Relaxed structures: F-43m BP(110) on P21/c Pb2O3(100)

3 cells of BP(110) on 1 of Pb2O3(100), with [1-1-2] along [010]; the film is strained by +2.1% and −0.2% in the plane and −0.2% along its normal. The learned potential PET-MAD placed the film on the substrate, for up to three pairs of terminations. DFT then relaxed up to 6 Å on each side of the interface, with the rest of the substrate held and the rest of the film rigid, and the same atoms of each slab alone.

The interface (42 B, 48 O, 42 P and 32 Pb atoms), relaxed in r2SCAN+rVV10:
164
Lattice="5.6587 0 0 0 7.8235 0 0 0 64" pbc="T T F"
Pb 4.217 3.003 7.542
Pb 4.272 6.915 7.541
O 0.538 3.888 7.657
O 2.291 7.802 7.653
O 5.07 1.151 8.755
O 3.422 5.063 8.755
Pb 1.425 0.432 9.438
Pb 1.407 4.344 9.438
O 2.553 2.39 9.599
O 0.28 6.3 9.605
O 5.294 3.634 10.682
O 3.198 7.547 10.681
Pb 4.268 1.659 10.776
Pb 4.219 5.57 10.777
O 0.564 0.9 11.39
O 2.264 4.809 11.391
O 3.547 2.048 12.719
O 4.94 5.96 12.719
Pb 1.359 2.694 12.848
Pb 1.47 6.606 12.848
Pb 4.188 0.368 14.394
Pb 4.3 4.28 14.394
O 0.718 1.014 14.523
O 2.111 4.926 14.523
O 3.346 2.185 15.767
O 5.142 6.097 15.767
Pb 1.439 1.354 16.48
Pb 1.39 5.266 16.48
O 0.381 3.303 16.636
O 2.448 7.215 16.636
O 5.278 0.712 17.565
O 3.211 4.623 17.565
Pb 4.219 2.66 17.721
Pb 4.269 6.572 17.721
O 2.313 1.829 18.434
O 0.516 5.741 18.434
O 4.94 3 19.678
O 3.547 6.912 19.678
Pb 1.47 3.647 19.806
Pb 1.359 7.558 19.806
Pb 4.3 1.32 21.353
Pb 4.188 5.232 21.353
O 2.111 1.966 21.482
O 0.718 5.878 21.482
O 5.142 3.138 22.726
O 3.346 7.049 22.726
Pb 1.39 2.307 23.439
Pb 1.439 6.218 23.439
O 0.381 0.343 23.594
O 2.448 4.255 23.594
O 3.211 1.664 24.524
O 5.278 5.576 24.524
Pb 4.269 3.613 24.68
Pb 4.219 7.524 24.68
O 0.516 2.781 25.393
O 2.313 6.693 25.393
O 4.94 0.041 26.637
O 3.547 3.953 26.637
Pb 1.47 0.687 26.765
Pb 1.359 4.599 26.765
Pb 4.188 2.272 28.312
Pb 4.3 6.184 28.312
O 0.718 2.919 28.441
O 2.111 6.83 28.441
O 5.03 0.122 29.712
O 3.484 4.055 29.801
Pb 1.545 3.362 30.329
O 0.461 5.224 30.412
Pb 1.305 7.216 30.387
O 2.388 1.332 30.605
O 5.345 2.47 31.587
Pb 4.121 0.61 31.671
O 2.937 6.635 31.718
Pb 4.438 4.655 31.845
O 2.1 3.563 32.434
O 0.333 7.691 32.37
Pb 0.745 1.987 33.429
Pb 2.059 5.411 33.824
O 4.176 1.403 34.112
O 0.297 4.016 34.342
B 3.565 1.779 35.296
B 5.305 4.399 35.55
P 5.186 6.373 35.519
P 1.717 1.034 35.636
P 3.435 3.752 35.572
B 1.328 7 35.753
P 4.405 1.117 37.112
B 0.63 1.77 37.144
P 0.607 3.728 37.164
B 2.483 4.346 37.172
P 2.48 6.318 37.181
B 4.351 6.994 37.178
B 3.447 1.774 38.726
P 1.571 1.109 38.756
P 3.438 3.729 38.768
B 5.315 4.365 38.764
P 5.304 6.33 38.762
B 1.521 6.979 38.778
P 4.383 1.115 40.345
B 0.605 1.768 40.351
P 0.606 3.727 40.361
B 2.487 4.368 40.364
P 2.492 6.328 40.364
B 4.371 6.978 40.362
P 1.551 1.116 41.956
B 3.43 1.763 41.957
P 3.437 3.724 41.956
B 5.316 4.371 41.957
P 5.323 6.332 41.956
B 1.544 6.979 41.957
P 4.38 1.116 43.553
B 0.601 1.763 43.554
P 0.608 3.724 43.553
B 2.487 4.371 43.554
P 2.494 6.332 43.553
B 4.373 6.979 43.554
P 1.551 1.116 45.151
B 3.43 1.763 45.151
P 3.437 3.724 45.151
B 5.316 4.371 45.151
P 5.323 6.332 45.151
B 1.544 6.979 45.151
P 4.38 1.116 46.748
B 0.601 1.763 46.748
P 0.608 3.724 46.748
B 2.487 4.371 46.748
P 2.494 6.332 46.748
B 4.373 6.979 46.748
P 1.551 1.116 48.345
B 3.43 1.763 48.346
P 3.437 3.724 48.345
B 5.316 4.371 48.346
P 5.323 6.332 48.345
B 1.544 6.979 48.346
P 4.38 1.116 49.942
B 0.601 1.763 49.943
P 0.608 3.724 49.942
B 2.487 4.371 49.943
P 2.494 6.332 49.942
B 4.373 6.979 49.943
P 1.551 1.116 51.539
B 3.43 1.763 51.54
P 3.437 3.724 51.539
B 5.316 4.371 51.54
P 5.323 6.332 51.539
B 1.544 6.979 51.54
P 4.38 1.119 53.136
B 0.6 1.766 53.129
P 0.607 3.727 53.136
B 2.486 4.374 53.129
P 2.494 6.335 53.136
B 4.372 6.982 53.129
P 1.586 1.1 54.734
B 3.437 1.763 54.749
P 3.472 3.708 54.734
B 5.323 4.371 54.749
P 5.359 6.316 54.734
B 1.55 6.978 54.749
B 0.422 1.909 55.986
B 2.308 4.517 55.986
B 4.195 7.125 55.986
P 4.37 1.152 56.448
P 0.598 3.76 56.448
P 2.484 6.368 56.448

The strained slab of F-43m BP(110) alone (42 B and 42 P atoms), relaxed in r2SCAN+rVV10:
84
Lattice="5.6587 0 0 0 7.8235 0 0 0 34.56" pbc="T T F"
P 1.537 1.175 6.78
P 3.423 3.783 6.78
P 5.31 6.391 6.78
B 3.249 1.934 7.247
B 5.136 4.542 7.246
B 1.363 7.15 7.247
P 4.418 1.116 8.487
B 0.608 1.78 8.484
P 0.646 3.724 8.487
B 2.495 4.388 8.484
P 2.532 6.332 8.487
B 4.381 6.996 8.485
P 1.557 1.133 10.084
B 3.433 1.783 10.098
P 3.444 3.74 10.084
B 5.32 4.391 10.098
P 5.33 6.348 10.084
B 1.547 6.999 10.098
P 4.389 1.13 11.688
B 0.61 1.777 11.688
P 0.617 3.737 11.689
B 2.496 4.385 11.688
P 2.503 6.345 11.688
B 4.382 6.993 11.687
P 1.556 1.132 13.285
B 3.436 1.778 13.286
P 3.443 3.739 13.285
B 5.322 4.386 13.286
P 5.329 6.347 13.285
B 1.55 6.994 13.286
P 4.386 1.132 14.883
B 0.607 1.778 14.883
P 0.613 3.739 14.883
B 2.493 4.386 14.883
P 2.5 6.347 14.883
B 4.379 6.994 14.883
P 1.556 1.132 16.48
B 3.436 1.778 16.48
P 3.443 3.739 16.48
B 5.322 4.386 16.48
P 5.329 6.347 16.48
B 1.55 6.994 16.48
P 4.386 1.132 18.077
B 0.607 1.778 18.078
P 0.613 3.739 18.077
B 2.493 4.386 18.078
P 2.5 6.347 18.077
B 4.379 6.994 18.078
P 1.556 1.132 19.674
B 3.436 1.778 19.675
P 3.443 3.739 19.674
B 5.322 4.386 19.675
P 5.329 6.347 19.674
B 1.55 6.994 19.675
P 4.386 1.132 21.271
B 0.607 1.778 21.272
P 0.613 3.739 21.271
B 2.493 4.386 21.272
P 2.5 6.347 21.271
B 4.379 6.994 21.272
P 1.556 1.132 22.869
B 3.436 1.778 22.869
P 3.443 3.739 22.869
B 5.322 4.386 22.869
P 5.329 6.347 22.869
B 1.55 6.994 22.869
P 4.385 1.135 24.465
B 0.605 1.782 24.458
P 0.613 3.742 24.465
B 2.492 4.389 24.458
P 2.499 6.35 24.465
B 4.378 6.997 24.458
P 1.592 1.116 26.063
B 3.442 1.778 26.078
P 3.478 3.724 26.063
B 5.329 4.386 26.078
P 5.364 6.331 26.063
B 1.556 6.994 26.078
B 0.428 1.925 27.315
B 2.314 4.532 27.315
B 4.2 7.14 27.315
P 4.376 1.168 27.777
P 0.603 3.775 27.777
P 2.49 6.383 27.777
